Relaxed point defects in Hf5Sb3In (P63/mcm)

Each is one defect in a periodic cell, named by the atoms that it adds and removes. Nearby atoms may have rearranged, and its site needn't be the most stable one. Unless it was free, the lattice is the bulk crystal's, which may come from another functional.

One interstitial O atom (Hf10In2OSb6), relaxed in r2SCAN with the lattice free:
19
Lattice="-0.0001 0 -5.808 -8.4575 -1.3374 0.0001 -3.0659 7.7868 0.0001" pbc="T T T"
Hf -8.496 3.963 -5.807
Hf -5.429 -0.589 -4.355
Sb -2.449 -0.022 -4.355
Hf -9.072 0.785 -4.355
Sb -6.549 2.13 -4.355
Sb -2.586 4.394 -4.355
Hf -5.518 4.854 -4.355
O -7.587 5.362 -4.355
Hf -3.95 2.116 -2.886
Hf -8.496 3.963 -2.903
In -10.757 6.226 -2.89
Sb -4.737 -0.516 -1.451
Hf -1.803 -0.035 -1.451
Hf -6.991 1.262 -1.451
Sb -1.358 2.882 -1.451
Sb -5.832 4.128 -1.451
Hf -3.125 5.134 -1.451
Hf -3.95 2.116 -0.016
In -10.757 6.226 -0.012
